Relaxed structures: amorphous Hf40Ba34La26 oxide

A learned potential made each cell by melting and quenching, and DFT then relaxed it at 0 K.

A cell of the glass, with its volume free (Ba13Hf16La10O60), relaxed in r2SCAN+rVV10:
99
Lattice="11.9507 0 0 0 11.9507 0 0 0 11.9507" pbc="T T T"
O 11.9 0.352 0.188
Ba 7.639 4.442 0.215
O 9.988 7.86 0.179
Ba 7.891 9.295 0.192
La 0.194 2.908 0.439
O 2.516 3.514 0.439
Hf 4.171 5.267 0.489
O 5.883 6.132 0.899
O 9.857 10.81 0.927
O 4.076 0.901 1.191
O 9.709 1.725 1.303
Ba 3.924 10.345 1.31
O 1.189 8.324 1.63
O 6.59 10.89 1.947
O 11.552 4.313 1.992
Hf 10.86 0.201 2.125
O 3.51 5.304 2.363
Ba 9.948 6.602 2.429
O 0.443 1.523 2.504
Ba 7.163 1.451 2.745
Ba 3.249 2.682 2.96
O 11.805 10.587 3.24
O 7.967 5.362 3.282
Ba 1.341 5.801 3.282
O 5.083 8.799 3.265
O 8.308 8.728 3.408
Hf 1.072 8.993 3.416
O 2.612 10.358 3.506
Ba 5.546 6.149 3.603
Hf 6.718 9.902 3.589
O 5.552 3.066 3.753
La 11.195 2.983 3.94
O 9.98 0.522 3.984
O 11.475 7.978 4.233
O 1.434 3.561 4.403
O 8.784 2.728 4.548
O 10.478 5.106 4.631
O 2.375 7.879 4.701
La 9.968 9.858 4.739
O 5.287 10.855 4.847
Hf 3.801 9.421 4.935
Ba 1.539 0.256 5.04
Hf 8.462 4.621 5.013
O 7.926 11.054 5.003
O 6.735 1.345 5.527
Hf 8.83 1.049 5.746
Hf 5.452 2.998 5.741
O 3.845 4.76 5.687
O 3.517 2.047 5.872
O 6.622 4.622 5.89
O 4.732 7.98 6.014
Hf 2.163 3.687 6.299
La 11.051 6.536 6.429
O 2.903 10.425 6.432
O 1.403 5.553 6.55
Hf 3.273 6.645 6.518
Hf 6.347 11.349 6.48
O 0.561 2.338 6.557
O 10.476 11.79 6.631
O 8.968 5.575 6.75
O 10.237 8.789 6.813
O 9.695 2.391 7.058
O 6.902 9.622 7.296
Ba 7.013 6.992 7.466
O 7.891 0.307 7.584
Hf 11.315 1.333 7.744
O 5.724 2.49 7.832
O 2.297 7.761 7.862
O 4.526 6.278 8.037
Ba 0.622 9.559 8.007
O 5.197 11.673 8.08
O 1.059 0.209 8.23
La 3.362 1.21 8.227
O 2.834 3.515 8.26
La 8.969 10.121 8.395
Ba 4.282 9.143 8.605
O 10.85 5.83 8.672
La 9.156 4.086 8.808
Hf 6.67 1.004 9.187
La 5.075 4.409 9.188
O 7.216 5.127 9.392
Ba 1.511 5.81 9.425
O 8.645 8.122 9.61
O 11.176 1.867 9.707
O 10.86 11.004 9.825
O 4.922 1.369 10.145
O 7.948 2.25 10.091
O 11.862 7.926 10.145
O 7.598 11.391 10.214
Hf 0.755 0.115 10.301
Hf 10.115 6.945 10.287
O 2.207 1.477 10.507
O 1.737 10.394 10.597
O 3.548 6.121 10.826
O 9.797 5.086 11.039
La 9.472 0.66 11.122
Hf 3.772 2.06 11.638
O 5.123 3.639 11.671
La 11.781 9.39 11.914

A cell of the glass, with its volume free (Ba14Hf16La10O61), relaxed in r2SCAN+rVV10:
101
Lattice="11.9915 0 0 0 11.9915 0 0 0 11.9915" pbc="T T T"
Hf 7.23 5.058 0.006
Hf 6.856 1.997 0.095
O 8.38 3.268 0.223
O 0.282 4.542 0.194
O 2.34 2.564 0.317
La 0.989 6.817 0.284
O 1.917 11.745 0.373
Hf 0.742 10.08 0.546
Hf 9.528 11.759 0.495
O 2.449 8.896 0.816
O 2.992 5.618 0.886
O 7.729 0.397 1.132
O 4.438 11.144 1.142
O 11.583 8.432 1.166
O 10.648 1.155 1.428
O 8.424 6.174 1.413
Hf 1.853 4.054 1.508
O 9.143 10.042 1.496
La 3.584 1.189 1.688
O 5.785 2.095 1.818
Ba 10.107 4.105 1.808
O 5.997 5.048 1.804
Ba 6.501 10.101 1.994
O 5.231 7.695 2.179
O 0.49 10.6 2.484
O 1.21 5.806 2.697
O 3.52 3.684 2.884
O 0.556 3.258 3.031
Hf 5.756 3.547 3.213
La 3.618 6.208 3.218
La 10.727 9.193 3.217
La 0.171 0.766 3.343
La 7.148 6.621 3.274
Ba 2.918 9.958 3.371
O 2.458 0.551 3.561
Ba 8.154 1.181 3.615
O 7.714 3.814 3.661
O 10.332 11.384 4.211
Hf 0.386 4.862 4.339
O 10.608 5.612 4.318
O 8.764 8.482 4.466
O 5.5 1.973 4.637
O 5.379 5.165 4.597
O 6.845 11.204 4.656
O 6.135 8.318 4.905
O 3.452 7.899 4.975
O 0.53 8.448 4.954
Ba 2.758 2.636 5.297
O 2.013 5.626 5.317
Hf 7.564 9.622 5.615
Hf 5.38 0.347 5.934
O 0.265 0.688 5.917
O 0.126 3.556 5.931
O 9.436 1.597 5.976
Ba 9.163 4.223 5.984
O 4.393 10.499 5.99
Hf 1.789 7.481 6.074
Hf 10.352 11.898 6.154
Hf 4.775 8.562 6.433
Hf 5.398 4.978 6.621
Ba 10.481 7.964 6.564
O 3.785 1.042 6.832
O 9.201 10.329 6.774
O 3.951 3.949 7.334
O 6.582 9.1 7.335
Hf 11.822 2.194 7.413
O 5.174 6.738 7.429
O 6.525 0.54 7.463
O 7.009 4.416 7.49
O 2.827 8.529 7.545
O 0.754 6.709 7.72
Ba 2.217 11.253 7.683
O 9.346 6.183 7.795
O 0.08 9.495 8.05
O 10.825 0.474 8.149
O 10.538 3.354 8.407
O 1.358 2.275 8.61
Ba 8.328 1.908 8.736
Ba 2.213 4.825 8.781
La 7.368 6.917 8.832
Ba 4.513 2.029 9.161
Hf 1.256 8.224 9.178
La 10.295 10.393 9.308
La 10.634 5.424 9.443
O 8.597 8.795 9.537
Ba 6.523 10.701 9.495
O 3.773 11.679 9.841
O 2.441 6.933 10.277
O 11.661 7.507 10.276
O 6.441 1.082 10.437
O 1.678 9.769 10.464
O 8.765 5.575 10.587
O 9.006 11.973 10.563
O 6.403 6.591 10.96
Ba 0.444 1.498 11.071
O 4.99 9.314 11.065
O 5.944 3.668 11.287
Hf 3.454 10.54 11.393
O 11.189 10.852 11.508
Ba 9.354 7.99 11.844
La 4.431 7.244 11.86

A cell of the glass, with its volume free (Ba13Hf15La10O58), relaxed in r2SCAN+rVV10:
96
Lattice="11.6731 0 0 0 11.6731 0 0 0 11.6731" pbc="T T T"
La 10.376 9.192 0.313
Hf 2.2 9.339 0.618
La 5.804 9.807 0.574
Ba 10.776 4.08 0.728
Hf 2.322 5.651 0.732
O 6.656 7.382 0.691
La 5.581 4.039 0.843
O 4.632 0.258 1.057
O 1.848 11.232 1.305
O 7.639 10.615 1.455
O 0.603 8.677 1.637
La 8.551 1.024 1.721
Hf 3.024 1.189 1.826
O 3.761 3.067 1.806
O 8.96 5.455 1.793
O 3.863 8.994 1.768
O 7.256 2.889 2.138
O 9.3 8.161 2.07
O 10.254 10.908 2.064
O 1.062 5.157 2.192
O 3.777 5.824 2.158
Hf 7.641 7.004 2.35
O 1.078 2.081 2.694
O 9.847 2.686 2.938
Hf 8.363 4.137 3.21
O 6.659 5.365 3.21
Hf 8.875 9.896 3.244
Ba 11.248 6.849 3.393
O 7.09 8.639 3.502
Ba 0.794 10.731 3.577
O 3.345 0.789 3.724
La 2.767 3.985 3.655
La 3.88 7.558 3.684
Ba 5.485 11.078 3.654
O 8.095 11.657 3.871
Hf 11.484 2.454 4.16
O 8.928 6.051 4.442
O 2.158 8.66 4.466
O 4.781 3.679 4.724
O 11.11 4.365 4.732
O 10.041 9.233 4.696
O 8 3.652 5.206
O 11.056 0.885 5.258
Hf 6.195 4.823 5.391
O 2.096 5.691 5.411
O 5.379 6.648 5.407
O 1.404 2.801 5.661
Ba 7.656 8.12 6.033
O 5.711 11.174 6.046
Hf 9.459 4.992 6.105
Ba 8.257 1.003 6.233
Ba 0.5 8.415 6.259
Ba 4.159 1.713 6.435
Hf 0.801 4.619 6.462
O 11.078 6.14 6.78
O 7.978 5.834 7.045
O 10.58 3.472 7.184
O 5.616 4.193 7.21
La 0.416 1.104 7.381
Ba 3.878 6.284 7.42
O 8.209 10.311 7.856
O 0.18 10.386 7.999
La 5.737 10.229 8.066
O 1.768 4.713 8.228
O 2.258 8.258 8.221
O 2.722 11.648 8.322
O 9.999 0.805 8.394
O 6.002 1.227 8.37
O 5.816 7.982 8.4
O 8.051 2.991 8.73
Hf 9.943 10.291 8.808
O 3.913 2.867 9.038
Hf 6.012 3.347 9.008
Hf 1.995 9.963 9.121
Hf 10.035 3.098 9.182
O 0.438 2.473 9.378
Ba 8.06 6.5 9.524
Ba 0.319 6.652 9.476
O 10.007 8.432 9.574
O 10.078 4.904 9.896
La 7.825 0.843 9.96
Hf 2.225 3.511 9.978
O 6.128 4.969 10.173
La 4.271 0.787 10.324
O 6.191 10.853 10.29
Ba 4.719 7.14 10.571
O 3.462 9.881 10.574
O 9.595 10.947 10.639
O 0.765 9.869 10.726
O 6.103 2.299 10.905
O 9.601 2.171 11.053
O 3.576 4.737 11.099
O 1.037 4.786 11.06
O 2.43 1.928 11.313
Ba 0.13 0.744 11.415
O 2.248 7.387 11.471

A cell of the glass, with its volume free (Ba13Hf16La10O60), relaxed in r2SCAN+rVV10:
99
Lattice="11.8145 0 0 0 11.8145 0 0 0 11.8145" pbc="T T T"
Hf 0.305 5.761 0.252
O 6.625 1.173 0.478
Ba 2.596 2.474 0.585
O 4.07 5.163 0.587
O 0.315 1.204 0.714
O 7.246 6.234 0.767
Ba 9.535 2.489 0.851
O 5.878 10.303 0.902
La 8.275 10.951 0.901
O 4.21 0.548 1.216
O 10.461 5.051 1.192
O 1.269 7.398 1.224
O 3.954 7.953 1.214
O 10.68 11.05 1.345
O 1.304 4.805 1.849
Hf 2.873 6.345 1.798
La 5.954 4.884 2.207
Hf 5.944 1.425 2.378
O 7.368 3.108 2.372
La 4.096 10.181 2.409
O 1.555 10.727 2.452
Hf 0.161 0.42 2.62
Ba 11.3 8.851 2.598
O 8.515 9.455 2.584
O 4.639 2.926 2.668
O 8.041 0.647 2.815
O 10.602 2.189 3.218
Hf 11.2 4.717 3.178
O 3.395 5.957 3.638
O 5.319 11.782 3.694
O 9.275 4.48 3.809
O 11.082 6.524 3.835
Ba 8.308 7.134 3.76
O 1.534 1.228 3.938
Hf 8.639 2.537 3.904
O 5.89 8.964 4.015
O 2.987 8.632 4.085
O 6.013 5.99 4.221
O 11.096 11.202 4.201
Ba 2.789 3.429 4.443
La 7.541 10.652 4.392
Hf 4.653 7.518 4.493
O 0.475 4.267 4.793
O 6.887 1.914 4.861
La 1.81 10.574 4.93
O 0.188 8.933 5.367
O 8.95 9.001 5.636
Ba 1.47 6.859 5.672
La 4.741 0.859 5.885
Ba 11.675 1.848 5.879
O 9.144 2.775 5.899
Hf 10.644 10.3 6.02
O 9.154 11.791 6.254
Ba 10.137 5.074 6.362
O 4.415 7.347 6.39
O 8.017 6.41 6.542
O 3.492 10.908 6.515
Hf 7.748 1.482 6.719
O 0.385 11.325 6.785
O 6.553 11.605 6.798
Ba 5.848 5.263 6.882
O 3.021 2.115 7.1
Hf 8.648 8.034 7.442
O 5.842 2.481 7.508
O 0.068 3.933 7.877
O 10.258 9.374 7.928
Ba 4.922 9.355 7.963
O 3.067 5.015 8.094
O 8.662 1.637 8.481
O 7.3 8.904 8.476
Hf 3.97 2.932 8.63
O 0.562 7.017 8.609
Ba 2.14 11.636 8.688
Hf 1.229 5.106 9.002
O 9.505 7.061 9.028
La 8.58 11.043 8.991
La 10.669 2.592 9.434
O 5.338 4.37 9.499
Hf 11.04 8.382 9.603
O 0.207 0.836 9.787
O 4.307 1.398 9.97
O 4.318 7.338 9.976
Ba 6.93 2.454 10.118
O 2.682 3.68 10.097
O 0.646 9.813 10.338
O 6.76 11.149 10.273
Hf 3.914 5.44 10.381
O 8.967 3.83 10.525
O 3.851 10.306 10.539
O 11.805 4.453 10.562
O 9.853 9.836 10.628
O 1.991 6.145 10.817
O 9.576 0.637 10.915
La 2.471 8.532 11.122
La 8.993 5.924 11.153
Hf 11.29 11.435 11.24
O 10.995 7.274 11.323
Hf 5.111 11.709 11.311
Ba 6.215 8.279 11.363

A cell of the glass, with its volume free (Ba13Hf15La10O58), relaxed in r2SCAN+rVV10:
96
Lattice="11.7164 0 0 0 11.7164 0 0 0 11.7164" pbc="T T T"
O 6.697 2.773 0.439
Hf 3.612 10.079 0.373
O 9.387 5.525 0.498
O 1.077 5.166 0.569
La 0.159 11.462 0.579
O 9.649 0.364 1.046
O 2.887 8.127 1.141
Ba 6.547 0.237 1.237
O 1.639 2.402 1.239
O 5.58 5.992 1.297
Ba 9.379 3.075 1.375
La 11.123 6.832 1.409
O 11.517 9.148 1.523
Hf 4.909 7.862 1.626
O 2.431 11.184 1.692
Ba 9.031 9.769 1.892
O 4.921 9.935 2.022
Hf 1.447 4.224 2.338
O 3.368 4.754 2.339
O 6.886 8.262 2.262
La 5.544 3.641 2.475
Hf 2.431 1.267 2.648
O 4.438 1.359 2.933
O 7.877 4.154 3.053
O 11.265 3.752 3.159
O 9.903 6.674 3.286
O 0.667 0.627 3.421
O 0.995 5.979 3.414
Ba 1.771 9.187 3.354
La 7.545 6.359 3.567
O 4.471 7.836 3.635
O 7.061 10.992 3.681
O 6.864 1.967 3.824
Hf 5.953 9.347 3.931
O 2.027 2.882 3.954
O 5.646 5.049 4.469
La 3.439 6.006 4.492
Hf 5.578 0.634 4.608
Hf 11.015 5.457 4.59
Hf 0.1 2.17 4.662
O 4.53 10.579 4.714
Hf 8.101 3.172 4.847
O 9.754 2.038 4.991
O 7.218 8.273 5.04
O 9.087 4.959 5.397
O 0.204 4.001 5.78
O 11.191 6.996 5.832
O 4.401 1.686 5.912
O 2.332 7.785 5.866
Ba 8.967 11.195 6.034
O 0.241 10.165 6.068
O 1.013 1.341 6.232
O 6.587 0.182 6.364
Ba 2.922 10.916 6.49
O 7.217 2.956 6.65
La 2.63 3.145 6.758
O 3.472 5.43 6.779
Hf 0.517 8.419 6.804
Ba 8.844 7.416 6.892
Ba 6.054 5.219 7.454
Hf 5.773 1.596 7.583
Ba 10.039 3.509 7.57
Hf 3.269 7.22 7.769
O 10.049 0.931 7.947
O 5.09 7.791 7.871
O 2.026 8.851 8.172
O 8.36 9.618 8.209
O 4.341 0.236 8.341
O 10.9 8.437 8.294
La 0.278 0.212 8.367
O 4.725 3.13 8.419
O 1.752 2.382 8.664
O 8.49 5.712 8.847
Ba 5.946 9.954 9.185
O 6.7 1.628 9.403
O 11.627 5.356 9.376
O 2.833 6.451 9.567
Hf 9.562 9.248 9.758
La 3.168 1.03 10.145
O 5.766 5.107 10.229
Hf 9.879 5.503 10.221
O 10.872 10.611 10.177
Ba 9.003 0.957 10.287
Hf 5.75 3.175 10.418
O 10.047 3.445 10.419
Ba 1.037 8.16 10.383
La 0.751 3.475 10.507
O 0.398 1.213 10.55
O 10.078 7.56 10.796
O 2.174 10.579 10.766
O 8.099 9.755 11.071
O 3.917 3.156 11.185
Ba 7.214 7.007 11.193
O 4.755 11.5 11.281
O 4.978 8.516 11.374
La 3.645 5.558 11.46

A cell of the glass, with its volume free (Ba13Hf15La10O58), relaxed in r2SCAN+rVV10:
96
Lattice="11.7446 0 0 0 11.7446 0 0 0 11.7446" pbc="T T T"
O 9.822 10.773 0.119
O 9.129 5.121 0.246
Ba 3.359 6.343 0.468
O 3.746 10.884 0.633
O 2.099 8.751 0.821
O 7.625 9.694 0.851
O 6.49 6.196 1.271
O 7.68 1.179 1.358
Ba 3.196 1.79 1.55
O 0.627 2.257 1.51
Hf 8.674 11.305 1.739
Ba 11.551 8.991 1.792
O 4.4 8.308 2.229
Ba 11.391 4.677 2.307
Hf 3.113 9.894 2.363
O 1.501 11.318 2.425
Ba 6.812 3.719 2.462
La 6.664 8.26 2.487
O 10.484 11.675 2.592
O 4.397 3.353 3.096
Hf 0.296 1.186 3.249
O 7.938 10.387 3.35
O 10.604 7.258 3.506
O 4.139 11.218 3.549
O 1.375 5.892 3.761
O 1.907 8.849 3.878
O 11.05 2.789 3.983
O 2.135 1.831 4.079
O 8.855 4.433 4.213
O 7.032 6.634 4.285
Ba 3.736 6.75 4.329
Hf 9.198 6.4 4.731
La 6.292 11.543 4.698
O 8.596 0.957 4.755
O 5.795 9.154 4.764
La 9.923 10.516 4.797
Hf 3.864 2.606 4.916
Hf 0.578 7.411 4.906
O 0.067 0.218 5.103
O 5.801 2.15 5.211
Hf 9.393 2.664 5.208
O 8.744 8.395 5.249
La 2.245 11.191 5.24
Ba 0.932 4.106 5.85
O 3.59 4.359 5.789
Ba 6.317 4.741 5.913
O 10.874 6.126 5.891
Hf 6.795 7.982 5.924
O 11.516 8.924 6.019
O 1.976 6.967 6.358
O 3.526 1.198 6.475
O 8.076 3.22 6.696
O 8.296 6.284 6.678
O 10.662 2.797 6.776
O 9.436 10.825 6.936
O 5.271 7.072 6.97
O 6.485 11.493 7.067
O 1.809 10.862 7.407
La 9.725 8.15 7.476
O 7.376 8.88 7.629
La 6.384 1.965 7.69
Ba 11.292 0.559 7.813
La 3.477 5.76 7.938
La 9.518 4.568 8.021
O 4.989 3.995 8.227
Ba 1.13 8.611 8.31
Hf 7.978 10.848 8.289
O 1.575 4.561 8.48
La 3.119 0.46 8.702
O 10.571 6.565 9.037
O 8.106 0.949 9.066
O 9.705 9.725 9.248
La 5.759 8.24 9.268
O 7.791 4.386 9.572
O 4.422 10.331 9.667
O 4.979 1.739 9.769
O 1.293 1.796 9.781
O 3.25 7.818 9.914
O 7.189 10.028 9.995
O 10.854 3.913 10.055
O 1.569 10.544 10.118
Hf 4.972 3.722 10.223
Hf 1.162 3.759 10.174
O 5.299 5.844 10.293
O 7.73 7.425 10.457
Hf 10.628 5.969 10.92
Hf 3.01 9.6 10.934
Ba 8.782 2.538 11.036
O 3.127 3.882 10.994
Hf 8.848 9.148 10.975
Hf 7.207 5.631 11.221
Ba 5.98 11.725 11.34
O 0.711 5.432 11.549
Ba 0.26 0.263 11.682
O 6.329 3.634 11.699
O 10.307 7.829 11.666
